Relaxed structures: Pm-3m SrZrO3(100) on Fd-3m Si(110)

6 cells of SrZrO3(100) on 5 of Si(110), with [012] along [1-11]; the film is strained by +3.7% and −2.2% in the plane and −0.1% along its normal. The learned potential PET-MAD placed the film on the substrate, for up to three pairs of terminations. DFT then relaxed up to 6 Å on each side of the interface, with the rest of the substrate held and the rest of the film rigid, and the same atoms of each slab alone.

The interface (10 H, 90 O, 120 Si, 30 Sr and 30 Zr atoms), relaxed in r2SCAN+rVV10:
280
Lattice="-7.6806 5.431 0 -3.8403 -10.862 0 0 0 56" pbc="T T F"
H -3.832 -8.639 6.542
H -9.589 -6.282 6.542
H -5.749 -6.282 6.542
H -7.672 -3.208 6.542
H -3.832 -3.208 6.542
H -9.589 -0.851 6.542
H -5.749 -0.851 6.542
H -1.909 -0.851 6.542
H -7.672 2.223 6.542
H -3.832 2.223 6.542
Si -3.832 -9.507 7.759
Si -9.593 -5.411 7.758
Si -5.753 -5.411 7.758
Si -1.913 -5.411 7.758
Si -7.672 -4.076 7.759
Si -3.832 -4.076 7.759
Si -5.753 0.02 7.758
Si -1.913 0.02 7.758
Si -7.672 1.355 7.759
Si -3.832 1.355 7.759
Si -7.675 -8.139 9.658
Si -3.834 -8.139 9.658
Si -9.594 -6.785 9.657
Si -5.754 -6.785 9.657
Si -7.675 -2.708 9.658
Si -3.834 -2.708 9.658
Si -9.594 -1.354 9.657
Si -5.754 -1.354 9.657
Si -1.913 -1.354 9.657
Si -7.675 2.723 9.658
Si -3.836 -9.503 11.571
Si -9.598 -5.427 11.572
Si -5.758 -5.427 11.572
Si -1.918 -5.427 11.572
Si -7.677 -4.072 11.571
Si -3.836 -4.072 11.571
Si -5.758 0.004 11.572
Si -1.918 0.004 11.572
Si -7.677 1.359 11.571
Si -3.836 1.359 11.571
Si -3.84 -8.147 13.485
Si -5.76 -6.789 13.485
Si -7.681 -2.716 13.485
Si -3.84 -2.716 13.485
Si -9.601 -1.358 13.485
Si -5.76 -1.358 13.485
Si -1.92 -1.358 13.485
Si -7.681 2.716 13.485
Si -3.84 2.716 13.485
Si -5.76 4.073 13.485
Si -3.84 -9.504 15.406
Si -9.601 -5.431 15.406
Si -5.76 -5.431 15.406
Si -1.92 -5.431 15.406
Si -7.681 -4.073 15.406
Si -3.84 -4.073 15.406
Si -5.76 0 15.406
Si -1.92 0 15.406
Si -7.681 1.358 15.406
Si -3.84 1.358 15.406
Si -3.84 -8.147 17.326
Si -5.76 -6.789 17.326
Si -7.681 -2.716 17.326
Si -3.84 -2.716 17.326
Si -9.601 -1.358 17.326
Si -5.76 -1.358 17.326
Si -1.92 -1.358 17.326
Si -7.681 2.716 17.326
Si -3.84 2.715 17.326
Si -5.76 4.073 17.326
Si -3.84 -9.504 19.246
Si -9.601 -5.431 19.246
Si -5.76 -5.431 19.246
Si -1.92 -5.431 19.246
Si -7.681 -4.073 19.246
Si -3.84 -4.073 19.246
Si -5.76 0 19.246
Si -1.92 0 19.246
Si -7.681 1.358 19.246
Si -3.84 1.358 19.246
Si -3.84 -8.147 21.166
Si -5.76 -6.789 21.166
Si -7.681 -2.716 21.166
Si -3.84 -2.716 21.166
Si -9.601 -1.358 21.166
Si -5.76 -1.358 21.166
Si -1.92 -1.358 21.166
Si -7.681 2.716 21.166
Si -3.84 2.715 21.166
Si -5.76 4.073 21.166
Si -3.84 -9.504 23.086
Si -9.601 -5.431 23.086
Si -5.76 -5.431 23.086
Si -1.92 -5.431 23.086
Si -7.681 -4.073 23.086
Si -3.84 -4.073 23.086
Si -5.76 0 23.086
Si -1.92 0 23.086
Si -7.681 1.358 23.086
Si -3.84 1.358 23.086
Si -5.748 -6.878 24.924
Si -7.692 -2.703 24.95
Si -3.837 -2.654 24.956
Si -9.593 -1.335 24.995
Si -1.886 -1.346 24.994
Si -3.877 2.704 25.007
Si -3.803 -8.175 25.066
Si -5.776 -1.328 25.078
Si -7.676 2.682 25.081
Si -5.795 4.074 25.066
Si -5.696 -5.397 26.722
Si -7.691 -4.221 26.711
Si -3.834 -4.024 26.826
Si -1.916 -5.367 26.874
Si -1.907 0 26.904
Si -3.837 1.318 26.889
Si -3.847 -9.487 27.084
Si -9.633 -5.476 27.086
Si -5.776 -0.03 27.117
Si -7.657 1.391 27.122
Si -5.712 -6.992 28.335
Si -7.655 -2.808 28.464
Si -9.409 -1.415 28.635
Si -3.826 -2.888 28.821
Si -2.078 -1.319 28.78
Si -3.76 2.633 28.805
Si -3.677 -8.003 29.024
Si -5.831 -1.526 28.997
Si -9.455 -6.835 29.094
Si -7.847 2.822 29.095
O -6.095 -0.939 30.597
O -3.684 -8.51 30.668
O -9.134 -6.279 30.72
O -8.133 2.247 30.701
Sr -2.483 -5.07 30.816
Sr -0.317 -0.044 30.96
Sr -5.538 1.465 31.045
O -5.134 -5.187 31.128
Sr -7.396 -4.103 31.075
O -3.026 0.708 31.219
Sr -5.9 -7.493 31.331
Sr -3.816 -1.626 31.398
O -8.557 -2.484 32.71
Zr -8.867 -6.515 32.948
O -3.031 -3.543 32.858
Zr -10.566 -2.883 32.941
O -5.788 -2.877 32.877
Zr -6.852 -1.122 32.877
O -8.213 0.416 32.868
Zr -8.594 2.452 32.919
O -10.197 -4.936 32.952
Zr -4.807 -4.67 32.971
O -1.659 -1.016 32.981
O -3.539 -6.388 33.068
O -6.991 -5.596 33.099
O -5.061 -0.09 33.114
Zr -2.833 0.825 33.115
O -3.893 2.61 33.124
O -6.632 2.993 33.079
O -4.962 -8.932 33.309
O -7.014 -1.193 34.931
Sr -5.974 -7.255 35.038
O -8.895 -6.46 35.002
O -5.024 -4.815 35.022
Sr -7.773 -3.798 35.019
O -1.085 -3.035 34.962
O -10.371 -2.926 34.964
Sr -9.588 -0.244 35.026
Sr -5.718 1.554 35.018
Sr -7.676 5.22 35.027
Sr -3.86 -2.016 35.093
O -3.195 0.429 35.084
O -4.914 -9.278 37.063
Zr -2.994 -8.373 37.063
Zr -8.754 -6.563 37.063
O -3.954 -6.563 37.063
O -6.834 -5.658 37.063
O -9.714 -4.752 37.063
Zr -4.914 -4.752 37.063
O -2.994 -3.847 37.063
O -5.874 -2.942 37.063
Zr -1.074 -2.942 37.063
O -8.754 -2.037 37.063
Zr -6.834 -1.132 37.063
O -2.034 -1.132 37.063
O -4.914 -0.227 37.063
O -7.794 0.679 37.063
Zr -2.994 0.679 37.063
O -3.954 2.489 37.063
O -6.834 3.394 37.063
O -2.994 -8.373 39.132
Sr -5.874 -7.468 39.132
O -8.754 -6.563 39.132
Sr -2.034 -5.658 39.132
O -4.914 -4.752 39.132
Sr -7.794 -3.847 39.132
O -1.074 -2.942 39.132
Sr -3.954 -2.037 39.132
O -6.834 -1.132 39.132
Sr -0.114 -0.227 39.132
O -2.994 0.679 39.132
Sr -5.874 1.584 39.132
O -4.914 -9.278 41.2
Zr -2.994 -8.373 41.2
Zr -8.754 -6.563 41.2
O -3.954 -6.563 41.2
O -6.834 -5.658 41.2
O -9.714 -4.752 41.2
Zr -4.914 -4.752 41.2
O -2.994 -3.847 41.2
O -5.874 -2.942 41.2
Zr -1.074 -2.942 41.2
O -8.754 -2.037 41.2
Zr -6.834 -1.132 41.2
O -2.034 -1.132 41.2
O -4.914 -0.227 41.2
O -7.794 0.679 41.2
Zr -2.994 0.679 41.2
O -3.954 2.489 41.2
O -6.834 3.394 41.2
O -2.994 -8.373 43.269
Sr -5.874 -7.468 43.269
O -8.754 -6.563 43.269
Sr -2.034 -5.658 43.269
O -4.914 -4.752 43.269
Sr -7.794 -3.847 43.269
O -1.074 -2.942 43.269
Sr -3.954 -2.037 43.269
O -6.834 -1.132 43.269
Sr -0.114 -0.227 43.269
O -2.994 0.679 43.269
Sr -5.874 1.584 43.269
O -4.909 -9.274 45.29
Zr -2.996 -8.373 45.307
Zr -8.757 -6.562 45.307
O -3.938 -6.555 45.335
O -6.829 -5.653 45.29
Zr -4.917 -4.752 45.307
O -9.699 -4.745 45.335
O -2.989 -3.843 45.29
O -5.858 -2.934 45.335
Zr -1.076 -2.942 45.307
O -8.749 -2.033 45.29
Zr -6.837 -1.131 45.307
O -2.018 -1.124 45.335
O -4.909 -0.222 45.29
O -7.779 0.686 45.335
Zr -2.996 0.679 45.307
O -3.938 2.497 45.335
O -6.829 3.398 45.29
O -2.99 -8.376 47.397
O -8.751 -6.566 47.397
O -4.91 -4.756 47.397
O -1.07 -2.945 47.397
O -6.83 -1.135 47.397
O -2.99 0.675 47.397
Sr -5.881 -7.468 47.518
Sr -2.041 -5.658 47.518
Sr -7.801 -3.847 47.518
Sr -3.961 -2.037 47.518
Sr -0.12 -0.227 47.518
Sr -5.881 1.584 47.518
O -4.913 -9.28 49.232
O -6.833 -5.66 49.232
O -2.993 -3.849 49.232
O -8.753 -2.039 49.232
O -4.913 -0.229 49.232
O -6.833 3.392 49.232
Zr -2.997 -8.376 49.344
Zr -8.757 -6.565 49.344
Zr -4.917 -4.755 49.344
Zr -1.077 -2.945 49.344
Zr -6.837 -1.134 49.344
Zr -2.997 0.676 49.344
O -3.953 -6.565 49.457
O -9.713 -4.755 49.457
O -5.873 -2.945 49.457
O -2.032 -1.134 49.457
O -7.793 0.676 49.457
O -3.953 2.486 49.457

The strained slab of Pm-3m SrZrO3(100) alone (90 O, 30 Sr and 30 Zr atoms), relaxed in r2SCAN+rVV10:
150
Lattice="-7.6806 5.431 0 -3.8403 -10.862 0 0 0 32" pbc="T T F"
O -8.274 -6.458 6.713
O -6.344 -0.92 6.705
O -3.583 -8.474 6.794
O -4.881 -4.926 6.833
O -1.671 -3.067 6.792
O -2.935 0.585 6.831
Sr -0.351 -0.041 6.947
Sr -5.407 1.364 6.94
Sr -2.268 -5.512 6.956
Sr -7.371 -4.124 6.958
Sr -5.854 -7.443 7.099
Sr -3.935 -1.996 7.103
O -8.629 -2.39 8.339
O -6.699 3.009 8.391
Zr -6.877 -1.166 8.628
Zr -8.803 -6.612 8.654
O -10.133 -5.006 8.7
Zr -10.625 -2.961 8.72
O -5.905 -2.983 8.72
O -8.238 0.416 8.732
Zr -8.712 2.46 8.712
O -3.973 2.447 8.822
O -3.541 -6.386 8.932
O -6.825 -5.683 8.933
Zr -4.822 -4.731 8.89
O -1.611 -0.958 8.893
O -4.877 -0.262 8.927
Zr -2.896 0.694 8.899
O -5.049 -8.96 9.095
O -3.151 -3.514 9.082
O -8.852 -6.617 10.806
O -10.37 -3.01 10.819
O -6.912 -1.203 10.795
O -8.477 2.428 10.819
Sr -6.016 -7.383 10.902
O -5.093 -4.817 10.898
Sr -7.743 -3.847 10.922
Sr -4.087 -1.955 10.918
Sr -9.582 -0.246 10.905
O -3.129 0.561 10.904
Sr -5.833 1.592 10.902
Sr -7.681 5.189 10.902
O -4.895 -9.3 12.906
Zr -2.974 -8.395 12.906
Zr -8.735 -6.585 12.906
O -3.935 -6.585 12.906
O -6.815 -5.679 12.906
O -9.695 -4.774 12.906
Zr -4.895 -4.774 12.906
O -2.974 -3.869 12.906
O -5.855 -2.964 12.906
Zr -1.054 -2.964 12.906
O -8.735 -2.059 12.906
Zr -6.815 -1.154 12.906
O -2.014 -1.154 12.906
O -4.895 -0.249 12.906
O -7.775 0.657 12.906
Zr -2.974 0.657 12.906
O -3.935 2.467 12.906
O -6.815 3.372 12.906
O -2.974 -8.395 14.974
Sr -5.855 -7.49 14.974
O -8.735 -6.585 14.974
Sr -2.014 -5.68 14.974
O -4.895 -4.774 14.974
Sr -7.775 -3.869 14.974
O -1.054 -2.964 14.974
Sr -3.935 -2.059 14.974
O -6.815 -1.154 14.974
Sr -0.094 -0.248 14.974
O -2.974 0.657 14.974
Sr -5.855 1.562 14.974
O -4.895 -9.3 17.043
Zr -2.974 -8.395 17.043
Zr -8.735 -6.585 17.043
O -3.935 -6.585 17.043
O -6.815 -5.679 17.043
O -9.695 -4.774 17.043
Zr -4.895 -4.774 17.043
O -2.974 -3.869 17.043
O -5.855 -2.964 17.043
Zr -1.054 -2.964 17.043
O -8.735 -2.059 17.043
Zr -6.815 -1.154 17.043
O -2.014 -1.154 17.043
O -4.895 -0.249 17.043
O -7.775 0.657 17.043
Zr -2.974 0.657 17.043
O -3.935 2.467 17.043
O -6.815 3.372 17.043
O -2.974 -8.395 19.112
Sr -5.855 -7.49 19.112
O -8.735 -6.585 19.112
Sr -2.014 -5.68 19.112
O -4.895 -4.774 19.112
Sr -7.775 -3.869 19.112
O -1.054 -2.964 19.112
Sr -3.935 -2.059 19.112
O -6.815 -1.154 19.112
Sr -0.094 -0.248 19.112
O -2.974 0.657 19.112
Sr -5.855 1.562 19.112
O -4.89 -9.296 21.133
Zr -2.977 -8.395 21.15
Zr -8.737 -6.584 21.15
O -6.81 -5.675 21.133
Zr -4.897 -4.774 21.15
O -2.969 -3.865 21.133
Zr -1.057 -2.964 21.15
O -8.73 -2.055 21.133
Zr -6.817 -1.153 21.15
O -4.89 -0.244 21.133
Zr -2.977 0.657 21.15
O -6.81 3.376 21.133
O -3.919 -6.577 21.178
O -9.679 -4.767 21.178
O -5.839 -2.956 21.178
O -1.998 -1.146 21.178
O -7.759 0.664 21.178
O -3.919 2.475 21.178
O -2.971 -8.398 23.24
O -8.731 -6.588 23.24
O -4.891 -4.778 23.24
O -1.051 -2.967 23.24
O -6.811 -1.157 23.24
O -2.971 0.653 23.24
Sr -5.861 -7.49 23.361
Sr -2.021 -5.68 23.361
Sr -7.781 -3.869 23.361
Sr -3.941 -2.059 23.361
Sr -0.101 -0.249 23.361
Sr -5.861 1.562 23.361
O -4.893 -9.302 25.074
O -6.813 -5.682 25.074
O -2.973 -3.871 25.074
O -8.733 -2.061 25.074
O -4.893 -0.251 25.074
O -6.813 3.37 25.074
Zr -2.977 -8.398 25.187
Zr -8.738 -6.587 25.187
Zr -4.897 -4.777 25.187
Zr -1.057 -2.967 25.187
Zr -6.818 -1.156 25.187
Zr -2.977 0.654 25.187
O -3.933 -6.587 25.3
O -9.694 -4.777 25.3
O -5.853 -2.967 25.3
O -2.013 -1.156 25.3
O -7.773 0.654 25.3
O -3.933 2.464 25.3

The interface (10 H, 90 O, 120 Si, 30 Sr and 30 Zr atoms), relaxed in r2SCAN+rVV10:
280
Lattice="-7.6806 5.431 0 -3.8403 -10.862 0 0 0 57.6" pbc="T T F"
H -3.832 -8.639 7.105
H -9.589 -6.282 7.105
H -5.749 -6.282 7.105
H -7.672 -3.208 7.105
H -3.832 -3.208 7.105
H -9.589 -0.851 7.105
H -5.749 -0.851 7.105
H -1.909 -0.851 7.105
H -7.672 2.223 7.105
H -3.832 2.223 7.105
Si -3.832 -9.507 8.322
Si -9.593 -5.411 8.321
Si -5.753 -5.411 8.321
Si -1.913 -5.411 8.321
Si -7.672 -4.076 8.322
Si -3.832 -4.076 8.322
Si -5.753 0.02 8.321
Si -1.913 0.02 8.321
Si -7.672 1.355 8.322
Si -3.832 1.355 8.322
Si -7.675 -8.139 10.221
Si -3.834 -8.139 10.221
Si -9.594 -6.785 10.22
Si -5.754 -6.785 10.22
Si -7.675 -2.708 10.221
Si -3.834 -2.708 10.221
Si -9.594 -1.354 10.22
Si -5.754 -1.354 10.22
Si -1.913 -1.354 10.22
Si -7.675 2.723 10.221
Si -3.836 -9.503 12.134
Si -9.598 -5.427 12.135
Si -5.758 -5.427 12.135
Si -1.918 -5.427 12.135
Si -7.677 -4.072 12.134
Si -3.836 -4.072 12.134
Si -5.758 0.004 12.135
Si -1.918 0.004 12.135
Si -7.677 1.359 12.134
Si -3.836 1.359 12.134
Si -3.84 -8.147 14.049
Si -5.76 -6.789 14.049
Si -7.681 -2.716 14.049
Si -3.84 -2.716 14.049
Si -9.601 -1.358 14.049
Si -5.76 -1.358 14.049
Si -1.92 -1.358 14.049
Si -7.681 2.716 14.049
Si -3.84 2.716 14.049
Si -5.76 4.073 14.049
Si -3.84 -9.504 15.969
Si -9.601 -5.431 15.969
Si -5.76 -5.431 15.969
Si -1.92 -5.431 15.969
Si -7.681 -4.073 15.969
Si -3.84 -4.073 15.969
Si -5.76 0 15.969
Si -1.92 0 15.969
Si -7.681 1.358 15.969
Si -3.84 1.358 15.969
Si -3.84 -8.147 17.889
Si -5.76 -6.789 17.889
Si -7.681 -2.716 17.889
Si -3.84 -2.716 17.889
Si -9.601 -1.358 17.889
Si -5.76 -1.358 17.889
Si -1.92 -1.358 17.889
Si -7.681 2.716 17.889
Si -3.84 2.715 17.889
Si -5.76 4.073 17.889
Si -3.84 -9.504 19.809
Si -9.601 -5.431 19.809
Si -5.76 -5.431 19.809
Si -1.92 -5.431 19.809
Si -7.681 -4.073 19.809
Si -3.84 -4.073 19.809
Si -5.76 0 19.809
Si -1.92 0 19.809
Si -7.681 1.358 19.809
Si -3.84 1.358 19.809
Si -3.84 -8.147 21.729
Si -5.76 -6.789 21.729
Si -7.681 -2.716 21.729
Si -3.84 -2.716 21.729
Si -9.601 -1.358 21.729
Si -5.76 -1.358 21.729
Si -1.92 -1.358 21.729
Si -7.681 2.716 21.729
Si -3.84 2.715 21.729
Si -5.76 4.073 21.729
Si -3.84 -9.504 23.649
Si -9.601 -5.431 23.649
Si -5.76 -5.431 23.649
Si -1.92 -5.431 23.649
Si -7.681 -4.073 23.649
Si -3.84 -4.073 23.649
Si -5.76 0 23.649
Si -1.92 0 23.649
Si -7.681 1.358 23.649
Si -3.84 1.358 23.649
Si -3.841 -8.127 25.536
Si -5.772 -6.807 25.539
Si -7.67 -2.69 25.541
Si -3.859 -2.686 25.546
Si -5.774 4.052 25.55
Si -1.898 -1.385 25.552
Si -9.588 -1.346 25.584
Si -5.769 -1.309 25.65
Si -3.864 2.695 25.593
Si -7.672 2.661 25.656
Si -3.873 -9.48 27.422
Si -5.729 -5.464 27.436
Si -9.638 -5.377 27.403
Si -7.645 -4.14 27.386
Si -1.923 -5.314 27.474
Si -3.858 -4.022 27.456
Si -1.917 -0.05 27.463
Si -3.854 1.239 27.495
Si -5.809 -0.083 27.732
Si -7.66 1.435 27.748
Si -9.722 -1.666 28.939
Si -7.634 -7.856 28.981
Si -7.662 -2.644 29.141
Si -9.623 -6.739 29.264
Si -3.95 -8.292 29.432
Si -5.686 -6.704 29.414
Si -3.642 -2.922 29.489
Si -2.08 -1.1 29.524
Si -5.582 -1.611 29.686
Si -7.834 2.982 29.668
O -5.674 -1.022 31.225
O -7.781 2.389 31.217
O -4.599 1.673 31.769
Zr -7.833 -2.109 32.039
Zr -3.88 -9.333 32.121
Zr -5.775 -5.629 32.086
Zr -2.085 -3.893 32.056
O -6.584 -3.77 32.124
Zr -3.675 -0.146 32.066
Zr -5.592 3.421 32.075
O -8.663 -0.242 32.167
O -4.834 -7.497 32.289
O -9.549 -3.017 32.306
O -10.648 -5.743 32.399
O -3.827 -4.795 32.429
O -2.909 -2.041 32.444
O -7.745 -6.483 32.464
O -1.903 0.672 32.582
Sr -3.006 -6.611 33.999
O -1.513 -3.702 34
Sr -4.88 -2.938 33.998
O -7.335 -1.964 33.997
O -4.368 -0.243 33.959
O -6.038 2.975 33.991
O -3.696 -9.069 34.119
Sr -6.6 -8.289 34.066
O -5.756 -5.699 34.099
Sr -8.788 -4.742 34.077
Sr -0.879 -1.21 34.057
Sr -6.886 0.58 34.09
O -10.625 -5.755 35.926
O -3.167 -2.19 35.986
O -8.739 -0.312 35.956
O -1.838 0.38 35.985
Zr -3.886 -9.353 36.096
O -7.842 -6.269 36.059
Zr -5.781 -5.652 36.105
O -3.732 -5.012 36.075
Zr -1.942 -3.893 36.073
O -6.357 -3.66 36.139
O -9.495 -3.095 36.146
Zr -7.66 -2.045 36.104
Zr -3.904 -0.23 36.056
O -4.379 1.785 36.125
Zr -5.753 3.342 36.087
O -5.089 -7.64 36.164
O -5.915 -0.794 36.257
O -7.644 2.372 36.294
O -3.847 -9.297 38.138
Sr -6.727 -8.392 38.138
Sr -2.887 -6.582 38.138
O -5.767 -5.676 38.138
Sr -8.647 -4.771 38.138
O -1.927 -3.866 38.138
Sr -4.807 -2.961 38.138
O -7.687 -2.056 38.138
Sr -0.967 -1.151 38.138
O -3.847 -0.245 38.138
Sr -6.727 0.66 38.138
O -5.767 3.375 38.138
Zr -3.847 -9.297 40.206
O -4.807 -7.487 40.206
O -7.687 -6.582 40.206
O -10.568 -5.676 40.206
Zr -5.767 -5.676 40.206
O -3.847 -4.771 40.206
O -6.727 -3.866 40.206
Zr -1.927 -3.866 40.206
O -9.607 -2.961 40.206
Zr -7.687 -2.056 40.206
O -2.887 -2.056 40.206
O -5.767 -1.151 40.206
O -8.647 -0.245 40.206
Zr -3.847 -0.245 40.206
O -1.927 0.66 40.206
O -4.807 1.565 40.206
O -7.687 2.47 40.206
Zr -5.767 3.375 40.206
O -3.847 -9.297 42.275
Sr -6.727 -8.392 42.275
Sr -2.887 -6.582 42.275
O -5.767 -5.676 42.275
Sr -8.647 -4.771 42.275
O -1.927 -3.866 42.275
Sr -4.807 -2.961 42.275
O -7.687 -2.056 42.275
Sr -0.967 -1.151 42.275
O -3.847 -0.245 42.275
Sr -6.727 0.66 42.275
O -5.767 3.375 42.275
Zr -3.847 -9.297 44.344
O -4.807 -7.487 44.344
O -7.687 -6.582 44.344
O -10.568 -5.676 44.344
Zr -5.767 -5.676 44.344
O -3.847 -4.771 44.344
O -6.727 -3.866 44.344
Zr -1.927 -3.866 44.344
O -9.607 -2.961 44.344
Zr -7.687 -2.056 44.344
O -2.887 -2.056 44.344
O -5.767 -1.151 44.344
O -8.647 -0.245 44.344
Zr -3.847 -0.245 44.344
O -1.927 0.66 44.344
O -4.807 1.565 44.344
O -7.687 2.47 44.344
Zr -5.767 3.375 44.344
O -4.019 -9.345 46.398
Sr -6.48 -8.377 46.355
Sr -2.64 -6.566 46.355
O -5.939 -5.724 46.398
Sr -8.4 -4.756 46.355
O -2.099 -3.914 46.398
Sr -4.56 -2.946 46.355
O -7.86 -2.103 46.398
Sr -0.72 -1.135 46.355
O -4.019 -0.293 46.398
Sr -6.48 0.675 46.355
O -5.939 3.327 46.398
O -4.956 -7.547 48.428
O -7.766 -6.569 48.44
O -10.717 -5.737 48.428
O -3.926 -4.758 48.44
O -6.876 -3.927 48.428
O -9.687 -2.948 48.44
O -3.036 -2.116 48.428
O -5.846 -1.138 48.44
O -8.797 -0.306 48.428
O -2.006 0.673 48.44
O -4.956 1.504 48.428
O -7.766 2.483 48.44
Zr -3.806 -9.278 48.493
Zr -5.727 -5.657 48.493
Zr -1.886 -3.847 48.493
Zr -7.647 -2.037 48.493
Zr -3.806 -0.226 48.493
Zr -5.727 3.394 48.493
Sr -6.43 -8.334 50.27
Sr -2.589 -6.524 50.27
Sr -8.35 -4.714 50.27
Sr -4.51 -2.903 50.27
Sr -0.669 -1.093 50.27
Sr -6.43 0.717 50.27
O -4.14 -9.4 50.513
O -6.06 -5.779 50.513
O -2.22 -3.969 50.513
O -7.98 -2.159 50.513
O -4.14 -0.348 50.513
O -6.06 3.272 50.513

The strained slab of Pm-3m SrZrO3(100) alone (90 O, 30 Sr and 30 Zr atoms), relaxed in r2SCAN+rVV10:
150
Lattice="-7.6806 5.431 0 -3.8403 -10.862 0 0 0 32" pbc="T T F"
O -4.798 -7.5 6.525
O -4.809 1.573 6.521
Zr -5.739 -5.772 7.045
O -6.675 -3.923 6.957
Zr -1.936 -3.828 7.046
Zr -7.681 -2.106 7.045
O -2.933 -2.006 6.967
Zr -3.884 -0.162 7.045
Zr -3.88 -9.226 7.083
O -9.593 -2.985 7.075
O -7.698 2.484 7.069
Zr -5.739 3.292 7.083
O -3.818 -4.778 7.174
O -5.793 -1.151 7.168
O -8.648 -0.252 7.163
O -7.688 -6.611 7.302
O -10.568 -5.682 7.29
O -1.925 0.681 7.301
Sr -8.697 -4.769 8.849
Sr -4.813 -2.966 8.776
Sr -0.927 -1.164 8.844
Sr -2.795 -6.516 8.904
Sr -6.831 0.583 8.91
O -3.932 -8.84 9.004
O -5.558 -5.917 8.992
O -1.926 -3.686 8.992
O -7.671 -2.249 8.992
O -4.056 -0.012 8.992
O -5.682 2.905 9.003
Sr -6.73 -8.398 9.087
O -10.569 -5.684 10.688
O -8.649 -0.254 10.819
Zr -3.876 -9.319 11.043
O -7.814 -6.266 10.988
O -6.357 -3.701 11.034
O -3.256 -2.233 11.03
O -1.801 0.333 10.99
Zr -5.74 3.382 11.043
Zr -5.744 -5.692 11.059
O -3.7 -5.108 11.107
Zr -1.961 -3.883 11.059
Zr -7.655 -2.053 11.06
O -5.914 -0.826 11.108
Zr -3.873 -0.242 11.059
O -5.192 -7.702 11.209
O -9.594 -2.993 11.159
O -4.421 1.769 11.209
O -7.696 2.48 11.163
O -3.847 -9.303 13.097
Sr -6.727 -8.398 13.097
Sr -2.887 -6.588 13.097
O -5.767 -5.683 13.097
Sr -8.647 -4.777 13.097
O -1.927 -3.872 13.097
Sr -4.807 -2.967 13.097
O -7.687 -2.062 13.097
Sr -0.967 -1.157 13.097
O -3.847 -0.252 13.097
Sr -6.727 0.654 13.097
O -5.767 3.369 13.097
Zr -3.847 -9.303 15.166
O -4.807 -7.493 15.166
O -7.687 -6.588 15.166
O -10.568 -5.683 15.166
Zr -5.767 -5.683 15.166
O -3.847 -4.777 15.166
O -6.727 -3.872 15.166
Zr -1.927 -3.872 15.166
O -9.607 -2.967 15.166
Zr -7.687 -2.062 15.166
O -2.887 -2.062 15.166
O -5.767 -1.157 15.166
O -8.647 -0.252 15.166
Zr -3.847 -0.252 15.166
O -1.927 0.654 15.166
O -4.807 1.559 15.166
O -7.687 2.464 15.166
Zr -5.767 3.369 15.166
O -3.847 -9.303 17.235
Sr -6.727 -8.398 17.235
Sr -2.887 -6.588 17.235
O -5.767 -5.683 17.235
Sr -8.647 -4.777 17.235
O -1.927 -3.872 17.235
Sr -4.807 -2.967 17.235
O -7.687 -2.062 17.235
Sr -0.967 -1.157 17.235
O -3.847 -0.252 17.235
Sr -6.727 0.654 17.235
O -5.767 3.369 17.235
Zr -3.847 -9.303 19.304
O -4.807 -7.493 19.304
O -7.687 -6.588 19.304
O -10.568 -5.683 19.304
Zr -5.767 -5.683 19.304
O -3.847 -4.777 19.304
O -6.727 -3.872 19.304
Zr -1.927 -3.872 19.304
O -9.607 -2.967 19.304
Zr -7.687 -2.062 19.304
O -2.887 -2.062 19.304
O -5.767 -1.157 19.304
O -8.647 -0.252 19.304
Zr -3.847 -0.252 19.304
O -1.927 0.654 19.304
O -4.807 1.559 19.304
O -7.687 2.464 19.304
Zr -5.767 3.369 19.304
Sr -6.48 -8.383 21.315
Sr -2.64 -6.572 21.315
Sr -8.4 -4.762 21.315
Sr -4.56 -2.952 21.315
Sr -0.72 -1.141 21.315
Sr -6.48 0.669 21.315
O -4.019 -9.351 21.358
O -5.939 -5.73 21.358
O -2.099 -3.92 21.358
O -7.86 -2.11 21.358
O -4.019 -0.299 21.358
O -5.939 3.321 21.358
O -4.956 -7.554 23.388
O -7.766 -6.575 23.399
O -10.717 -5.743 23.388
O -3.926 -4.764 23.399
O -6.876 -3.933 23.388
O -9.687 -2.954 23.399
O -3.036 -2.123 23.388
O -5.846 -1.144 23.399
O -8.797 -0.312 23.388
O -2.006 0.667 23.399
O -4.956 1.498 23.388
O -7.766 2.477 23.399
Zr -3.806 -9.284 23.453
Zr -5.727 -5.664 23.453
Zr -1.886 -3.853 23.453
Zr -7.647 -2.043 23.453
Zr -3.806 -0.233 23.453
Zr -5.727 3.388 23.453
Sr -6.43 -8.341 25.23
Sr -2.589 -6.53 25.23
Sr -8.35 -4.72 25.23
Sr -4.51 -2.91 25.23
Sr -0.669 -1.099 25.23
Sr -6.43 0.711 25.23
O -4.14 -9.406 25.472
O -6.06 -5.786 25.472
O -2.22 -3.975 25.472
O -7.981 -2.165 25.472
O -4.14 -0.355 25.472
O -6.06 3.266 25.472
